Relaxed structures from a DFT study of AlH3(N(CH3)3) adsorbed on Al/Ni-terminated NiAl(110) precovered with 8.5 CO per nm²

They can include metastable forms and reference structures, such as a clean host or a free molecule. Learned potentials proposed many of the starting structures, and made any amorphous part.

A slab (Al33C11H12NNi32O8), relaxed in rev-vdW-DF2 with the first 32 atoms held:
97
Lattice="9.9787 0 0 -3.3262 9.408 0 0 0 27.5" pbc="T T F"
Ni 0 0 6
Al 2.495 0 6
Ni 4.989 0 6
Al 7.484 0 6
Al -0.832 2.352 6
Ni 1.663 2.352 6
Al 4.158 2.352 6
Ni 6.652 2.352 6
Ni -1.663 4.704 6
Al 0.832 4.704 6
Ni 3.326 4.704 6
Al 5.821 4.704 6
Al -2.495 7.056 6
Ni 0 7.056 6
Al 2.495 7.056 6
Ni 4.989 7.056 6
Al 0.832 1.176 8.037
Ni 3.326 1.176 8.037
Al 5.821 1.176 8.037
Ni 8.316 1.176 8.037
Ni 0 3.528 8.037
Al 2.495 3.528 8.037
Ni 4.989 3.528 8.037
Al 7.484 3.528 8.037
Al -0.832 5.88 8.037
Ni 1.663 5.88 8.037
Al 4.158 5.88 8.037
Ni 6.653 5.88 8.037
Ni -1.663 8.232 8.037
Al 0.832 8.232 8.037
Ni 3.326 8.232 8.037
Al 5.821 8.232 8.037
Ni 8.298 4.724 10.031
Al 4.17 9.385 10.047
Al 2.481 0.008 10.064
Ni 6.687 2.338 10.058
Al -0.798 2.363 10.054
Ni 1.676 2.351 10.12
Al 4.167 2.361 10.051
Al 0.844 4.696 10.067
Ni 3.339 4.718 10.096
Al 5.812 4.686 10.058
Al 2.491 7.04 10.066
Ni -0.017 7.058 10.054
Al 7.466 7.074 10.06
Ni 1.672 9.394 10.051
Ni 9.969 0.003 10.193
Ni 4.98 7.033 10.183
Al 5.83 1.165 11.994
Al 7.534 3.526 12.002
Al -0.824 5.859 11.996
Al 0.811 8.237 12
Ni 3.367 1.18 12.135
Ni 8.284 1.218 12.088
Al 2.533 3.541 12.093
Ni 6.697 5.828 12.111
Ni -1.634 8.195 12.125
Al 0.858 1.2 12.194
Ni 0.055 3.54 12.211
Ni 5.053 3.47 12.202
Al 4.147 5.846 12.197
Ni 1.61 5.902 12.21
Ni 3.271 8.242 12.15
Al 5.784 8.209 12.19
H -1.233 7.926 13.684
C 8.119 1.374 13.832
C 7.071 5.669 13.815
C 3.487 0.996 13.866
C 5.321 3.257 13.936
C 1.273 6.159 13.923
C 3.063 8.476 13.888
C 0.068 3.552 13.972
H 0.776 1.046 14.089
H 5.865 8.281 14.072
C 4.152 5.842 14.21
Al -2.566 8.826 14.316
O 3.544 0.858 15.024
O 8.045 1.455 14.991
O 7.316 5.591 14.958
O 2.925 8.617 15.034
O 5.479 3.126 15.079
O 0.083 3.574 15.132
O 1.053 6.326 15.053
O 4.145 5.829 15.362
N -2.47 8.712 16.348
H -1.314 6.925 16.42
H 6.222 7.019 16.498
H -0.36 8.438 16.453
H 5.387 8.602 16.524
H 0.021 1.25 16.588
H 1.809 1.2 16.564
C -1.272 7.948 16.81
C 0.906 0.689 16.912
C 6.272 8.049 16.864
H -1.267 7.922 17.912
H 0.92 0.621 18.011
H 6.304 8.047 17.965

A slab (Al33C11H12NNi32O8), relaxed in rev-vdW-DF2 with the first 32 atoms held:
97
Lattice="9.9787 0 0 -3.3262 9.408 0 0 0 27.5" pbc="T T F"
Ni 0 0 6
Al 2.495 0 6
Ni 4.989 0 6
Al 7.484 0 6
Al -0.832 2.352 6
Ni 1.663 2.352 6
Al 4.158 2.352 6
Ni 6.652 2.352 6
Ni -1.663 4.704 6
Al 0.832 4.704 6
Ni 3.326 4.704 6
Al 5.821 4.704 6
Al -2.495 7.056 6
Ni 0 7.056 6
Al 2.495 7.056 6
Ni 4.989 7.056 6
Al 0.832 1.176 8.037
Ni 3.326 1.176 8.037
Al 5.821 1.176 8.037
Ni 8.316 1.176 8.037
Ni 0 3.528 8.037
Al 2.495 3.528 8.037
Ni 4.989 3.528 8.037
Al 7.484 3.528 8.037
Al -0.832 5.88 8.037
Ni 1.663 5.88 8.037
Al 4.158 5.88 8.037
Ni 6.653 5.88 8.037
Ni -1.663 8.232 8.037
Al 0.832 8.232 8.037
Ni 3.326 8.232 8.037
Al 5.821 8.232 8.037
Al 4.17 2.344 10.041
Al 5.837 4.692 10.047
Ni -0.044 7.07 10.034
Ni 1.644 9.366 10.048
Al 4.149 9.385 10.047
Al 2.463 0.017 10.061
Ni 6.682 2.345 10.074
Al -0.808 2.369 10.05
Ni 1.657 2.36 10.088
Ni -1.628 4.746 10.075
Al 0.86 4.729 10.091
Ni 3.357 4.705 10.076
Al 2.481 7.019 10.093
Ni 4.971 7.047 10.127
Al 7.455 7.081 10.065
Ni 9.95 0.009 10.21
Al 5.81 1.134 11.991
Al 2.552 3.491 12.04
Al 7.537 3.551 12.011
Al 0.784 8.219 12.005
Ni 8.242 1.23 12.083
Al 4.233 5.83 12.115
Al -0.832 5.922 12.062
Ni 6.689 5.852 12.137
Ni -1.714 8.273 12.094
Al 0.833 1.232 12.187
Ni 3.36 1.161 12.152
Ni 5.081 3.44 12.151
Ni 0.057 3.563 12.18
Ni 3.251 8.22 12.161
Al 5.744 8.213 12.193
Ni 1.73 5.842 12.383
C 0.468 6.425 13.663
H -1.4 8.059 13.697
C 8.035 1.399 13.82
C 2.985 5.396 13.755
C 3.484 0.963 13.885
C 5.236 3.343 13.911
C 0.067 3.606 13.948
C 6.932 5.772 13.87
C 3.092 8.306 13.921
H 0.727 1.118 14.081
H 5.805 8.326 14.069
Al -2.662 8.913 14.372
O 0.404 6.622 14.836
O 2.99 5.235 14.927
O 3.536 0.816 15.041
O 7.921 1.491 14.976
O 7.1 5.751 15.024
O 5.312 3.289 15.065
O 0.097 3.662 15.105
O 2.964 8.345 15.072
N -2.634 8.863 16.405
H 5.966 7.241 16.541
H 5.216 8.866 16.529
H 1.73 1.309 16.582
H -0.053 1.446 16.559
H -1.56 7.031 16.582
H -0.544 8.496 16.593
C 0.794 0.854 16.923
C -1.489 8.063 16.938
C 6.061 8.272 16.896
H 0.778 0.825 18.024
H -1.527 8.083 18.039
H 6.067 8.283 17.998

A slab (Al33C11H12NNi32O8), relaxed in rev-vdW-DF2 with the first 32 atoms held:
97
Lattice="9.9787 0 0 -3.3262 9.408 0 0 0 27.5" pbc="T T F"
Ni 0 0 6
Al 2.495 0 6
Ni 4.989 0 6
Al 7.484 0 6
Al -0.832 2.352 6
Ni 1.663 2.352 6
Al 4.158 2.352 6
Ni 6.652 2.352 6
Ni -1.663 4.704 6
Al 0.832 4.704 6
Ni 3.326 4.704 6
Al 5.821 4.704 6
Al -2.495 7.056 6
Ni 0 7.056 6
Al 2.495 7.056 6
Ni 4.989 7.056 6
Al 0.832 1.176 8.037
Ni 3.326 1.176 8.037
Al 5.821 1.176 8.037
Ni 8.316 1.176 8.037
Ni 0 3.528 8.037
Al 2.495 3.528 8.037
Ni 4.989 3.528 8.037
Al 7.484 3.528 8.037
Al -0.832 5.88 8.037
Ni 1.663 5.88 8.037
Al 4.158 5.88 8.037
Ni 6.653 5.88 8.037
Ni -1.663 8.232 8.037
Al 0.832 8.232 8.037
Ni 3.326 8.232 8.037
Al 5.821 8.232 8.037
Al 4.142 2.366 10.049
Al 0.825 4.691 10.047
Al 5.813 4.712 10.048
Al 7.484 0.019 10.067
Ni 1.622 2.306 10.118
Al 9.119 2.335 10.076
Ni 6.642 2.352 10.066
Ni -1.639 4.713 10.087
Ni 3.302 4.717 10.067
Al -2.474 7.048 10.072
Al 2.508 7.078 10.052
Ni 5.017 7.098 10.063
Ni -3.275 9.399 10.06
Al -0.82 9.388 10.078
Ni 1.639 9.399 10.072
Ni 0.018 7.05 10.182
Al 5.735 1.195 12.03
Al 2.476 3.509 12.025
Al 7.423 3.593 12.034
Al 4.182 5.908 12.003
Al 5.831 8.292 12.031
Al 0.771 1.154 12.147
Ni 3.281 1.19 12.146
Ni -0.04 3.507 12.137
Ni 1.756 5.829 12.085
Ni -1.625 8.204 12.121
Ni 8.128 1.278 12.228
Ni 4.945 3.572 12.191
Al -0.825 5.842 12.175
Ni 6.619 5.924 12.162
Al 0.903 8.239 12.174
Ni 3.39 8.255 12.182
C 2.019 5.64 13.813
H -1.875 8.344 13.753
C 3.21 1.233 13.892
C 7.597 1.616 13.885
C -0.048 3.545 13.898
C 6.506 6.144 13.892
C 3.593 8.167 13.931
C 4.902 3.643 13.954
C 0.275 0.812 14.058
H -0.708 5.918 14.072
H 0.898 8.115 14.069
Al -0.587 7.51 14.404
O 7.32 1.771 15.006
O 2.169 5.54 14.966
O 6.485 6.307 15.048
O 3.168 1.212 15.059
O -0.069 3.563 15.06
O 4.879 3.7 15.111
O 3.732 8.129 15.084
O 0.033 0.659 15.181
H 0.124 5.492 16.537
H 1.581 7.418 16.51
N -0.548 7.511 16.451
H -1.652 5.693 16.594
H 0.899 9.071 16.584
H -2.609 7.972 16.707
H -1.508 9.382 16.756
C -0.693 6.104 16.932
C 0.773 8.035 16.918
C -1.635 8.337 17.052
H -0.658 6.102 18.034
H 0.799 7.995 18.019
H -1.578 8.255 18.15

A slab (Al33C11H12NNi32O8), relaxed in rev-vdW-DF2 with the first 32 atoms held:
97
Lattice="9.9787 0 0 -3.3262 9.408 0 0 0 27.5" pbc="T T F"
Ni 0 0 6
Al 2.495 0 6
Ni 4.989 0 6
Al 7.484 0 6
Al -0.832 2.352 6
Ni 1.663 2.352 6
Al 4.158 2.352 6
Ni 6.652 2.352 6
Ni -1.663 4.704 6
Al 0.832 4.704 6
Ni 3.326 4.704 6
Al 5.821 4.704 6
Al -2.495 7.056 6
Ni 0 7.056 6
Al 2.495 7.056 6
Ni 4.989 7.056 6
Al 0.832 1.176 8.037
Ni 3.326 1.176 8.037
Al 5.821 1.176 8.037
Ni 8.316 1.176 8.037
Ni 0 3.528 8.037
Al 2.495 3.528 8.037
Ni 4.989 3.528 8.037
Al 7.484 3.528 8.037
Al -0.832 5.88 8.037
Ni 1.663 5.88 8.037
Al 4.158 5.88 8.037
Ni 6.653 5.88 8.037
Ni -1.663 8.232 8.037
Al 0.832 8.232 8.037
Ni 3.326 8.232 8.037
Al 5.821 8.232 8.037
Al 2.483 0.019 10.047
Ni 4.973 0.012 10.035
Ni 6.658 2.346 10.047
Al 7.472 7.052 10.047
Al -0.829 2.346 10.066
Al 4.147 2.371 10.052
Ni -1.662 4.698 10.052
Al 0.831 4.718 10.067
Ni 3.302 4.691 10.116
Al 5.802 4.705 10.05
Ni -0.017 7.074 10.064
Al 2.501 7.059 10.062
Ni 4.997 7.052 10.103
Al 4.164 9.391 10.072
Ni 0.009 0.005 10.159
Ni 1.659 2.371 10.19
Al 5.803 1.175 11.979
Al 7.461 3.531 12.005
Al -0.861 5.891 12.005
Al 0.845 8.254 12.002
Al 0.806 1.19 12.15
Ni 3.36 1.171 12.135
Ni 8.223 1.209 12.127
Al 4.131 5.889 12.082
Ni -1.606 8.203 12.118
Al 5.869 8.187 12.139
Ni 5.014 3.513 12.171
Ni -0.079 3.59 12.164
Al 2.482 3.564 12.2
Ni 6.627 5.844 12.159
Ni 1.622 5.955 12.186
Ni 3.298 8.255 12.166
H 8.072 1.501 13.71
H 3.067 8.207 13.753
C 3.629 0.936 13.859
C 5.331 3.291 13.887
C -0.449 3.791 13.88
C 6.633 5.821 13.919
C 1.406 6.214 13.914
C -1.438 7.999 13.865
H 5.835 8.328 13.981
C 0.821 1.237 14.141
Al 4.43 9.23 14.063
C 2.525 3.639 14.21
O 3.796 0.801 15.005
O 5.524 3.145 15.027
O -0.682 3.916 15.014
O -1.337 7.878 15.016
O 6.628 5.791 15.08
O 1.282 6.377 15.059
O 0.841 1.252 15.297
O 2.56 3.694 15.36
N 4.294 9.292 16.099
H 2.165 9.386 16.142
H 6.989 1.915 16.22
H 2.844 7.736 16.214
H 8.758 1.675 16.324
H 5.232 7.393 16.33
H 6.349 8.783 16.392
C 7.784 1.275 16.619
C 2.971 8.77 16.552
C 5.358 8.422 16.686
H 7.717 1.253 17.719
H 2.934 8.802 17.653
H 5.267 8.444 17.784

A slab (Al33C11H12NNi32O8), relaxed in rev-vdW-DF2 with the first 32 atoms held:
97
Lattice="9.9787 0 0 -3.3262 9.408 0 0 0 27.5" pbc="T T F"
Ni 0 0 6
Al 2.495 0 6
Ni 4.989 0 6
Al 7.484 0 6
Al -0.832 2.352 6
Ni 1.663 2.352 6
Al 4.158 2.352 6
Ni 6.652 2.352 6
Ni -1.663 4.704 6
Al 0.832 4.704 6
Ni 3.326 4.704 6
Al 5.821 4.704 6
Al -2.495 7.056 6
Ni 0 7.056 6
Al 2.495 7.056 6
Ni 4.989 7.056 6
Al 0.832 1.176 8.037
Ni 3.326 1.176 8.037
Al 5.821 1.176 8.037
Ni 8.316 1.176 8.037
Ni 0 3.528 8.037
Al 2.495 3.528 8.037
Ni 4.989 3.528 8.037
Al 7.484 3.528 8.037
Al -0.832 5.88 8.037
Ni 1.663 5.88 8.037
Al 4.158 5.88 8.037
Ni 6.653 5.88 8.037
Ni -1.663 8.232 8.037
Al 0.832 8.232 8.037
Ni 3.326 8.232 8.037
Al 5.821 8.232 8.037
Ni 0.002 0.004 10.015
Ni 4.987 0.001 10.035
Ni -1.664 4.704 10.02
Al 7.486 0.014 10.087
Ni 1.644 2.321 10.09
Al 9.141 2.349 10.094
Al 4.147 2.351 10.074
Ni 6.649 2.366 10.073
Al 0.832 4.687 10.08
Ni 3.324 4.7 10.067
Al 5.818 4.721 10.076
Ni 0.004 7.043 10.074
Al -2.488 7.061 10.089
Al 2.505 7.056 10.074
Ni 5.007 7.088 10.089
Al -0.834 9.395 10.088
Al 5.781 1.174 12.039
Al 7.479 3.584 12.05
Al -0.831 5.827 12.049
Al 4.152 5.887 12.049
Al 0.876 8.231 12.042
Al 0.801 1.119 12.106
Al 2.494 3.515 12.057
Al 5.856 8.296 12.089
Ni 3.294 1.167 12.207
Ni 8.239 1.239 12.228
Ni 0.024 3.477 12.23
Ni 4.982 3.541 12.191
Ni 1.664 5.868 12.196
Ni 6.623 5.934 12.22
Ni -1.588 8.176 12.227
Ni 3.37 8.235 12.211
C 7.857 1.492 13.943
C -1.247 7.927 13.947
C 3.299 1.169 13.979
C 0.131 3.375 13.994
C 4.967 3.568 13.961
C 1.652 5.884 13.965
C 6.497 6.057 13.977
C 3.477 8.179 13.975
O 7.567 1.677 15.046
O 3.321 1.155 15.132
O 0.196 3.309 15.146
O 4.954 3.595 15.115
O 1.645 5.892 15.12
O 6.421 6.141 15.129
O -0.997 7.741 15.061
O 3.547 8.15 15.129
H 0.116 0.199 15.759
H 5.288 7.597 17.048
H -2.317 7.244 17.171
Al 0.205 0.814 17.258
H 8.926 1.686 17.75
H 1.663 1.265 17.764
C 5.271 7.924 18.093
C -2.31 7.573 18.215
H 4.471 8.664 18.223
H -1.349 8.057 18.431
N 6.573 8.548 18.431
H 5.082 7.053 18.745
H 7.537 6.697 18.873
C 6.566 8.982 19.846
H 9.085 0.302 19.996
H 0.873 0.051 20.081
H 6.412 8.115 20.511

A slab (Al33C11H12NNi32O8), relaxed in rev-vdW-DF2 with the first 32 atoms held:
97
Lattice="9.9787 0 0 -3.3262 9.408 0 0 0 27.5" pbc="T T F"
Ni 0 0 6
Al 2.495 0 6
Ni 4.989 0 6
Al 7.484 0 6
Al -0.832 2.352 6
Ni 1.663 2.352 6
Al 4.158 2.352 6
Ni 6.652 2.352 6
Ni -1.663 4.704 6
Al 0.832 4.704 6
Ni 3.326 4.704 6
Al 5.821 4.704 6
Al -2.495 7.056 6
Ni 0 7.056 6
Al 2.495 7.056 6
Ni 4.989 7.056 6
Al 0.832 1.176 8.037
Ni 3.326 1.176 8.037
Al 5.821 1.176 8.037
Ni 8.316 1.176 8.037
Ni 0 3.528 8.037
Al 2.495 3.528 8.037
Ni 4.989 3.528 8.037
Al 7.484 3.528 8.037
Al -0.832 5.88 8.037
Ni 1.663 5.88 8.037
Al 4.158 5.88 8.037
Ni 6.653 5.88 8.037
Ni -1.663 8.232 8.037
Al 0.832 8.232 8.037
Ni 3.326 8.232 8.037
Al 5.821 8.232 8.037
Ni 9.977 -0.001 10.049
Ni 3.328 4.705 10.04
Ni 1.661 9.407 10.046
Al 2.493 0 10.076
Ni 6.65 2.348 10.091
Ni 1.662 2.354 10.09
Al 4.157 2.352 10.074
Al 9.145 2.351 10.074
Ni -1.659 4.705 10.051
Al 0.833 4.708 10.076
Al 5.823 4.702 10.075
Al -2.493 7.057 10.077
Ni 0.004 7.06 10.091
Al 2.496 7.056 10.08
Ni 4.991 7.054 10.09
Al 4.156 9.405 10.078
Al 5.8 1.142 12.067
Al 0.808 1.154 12.061
Al 2.513 3.561 12.059
Al 7.502 3.552 12.058
Al 4.142 5.847 12.061
Al -0.848 5.862 12.063
Al 0.851 8.263 12.071
Al 5.842 8.257 12.063
Ni 3.289 1.205 12.199
Ni 8.28 1.196 12.208
Ni 0.027 3.512 12.201
Ni 5.026 3.498 12.204
Ni 1.633 5.906 12.218
Ni 6.624 5.901 12.209
Ni -1.63 8.215 12.213
Ni 3.361 8.201 12.218
C 3.067 1.377 13.948
C 8.116 1.29 13.971
C 0.121 3.427 13.965
C 5.217 3.373 13.959
C 1.496 6 13.981
C 6.483 6.008 13.97
C -1.461 8.113 13.976
C 3.559 8.06 13.974
O 8.002 1.356 15.118
O 2.903 1.507 15.083
O 5.357 3.299 15.104
O 0.179 3.377 15.118
O 1.406 6.063 15.131
O 6.386 6.081 15.119
O -1.342 8.044 15.122
O 3.696 7.956 15.116
H 3.511 3.728 16.784
H 1.845 3.293 17.26
H 4.844 1.343 17.541
C 2.738 3.859 17.551
H 2.485 4.929 17.64
H 2.251 0.752 18.213
H 5.243 3.915 18.454
Al 3.688 1.322 18.667
N 3.249 3.336 18.84
C 4.476 4.074 19.222
H 4.263 5.153 19.313
H 1.318 2.942 19.599
C 2.214 3.506 19.887
H 1.956 4.573 20.003
H 4.153 1.021 20.176
H 4.844 3.689 20.181
H 2.594 3.112 20.837
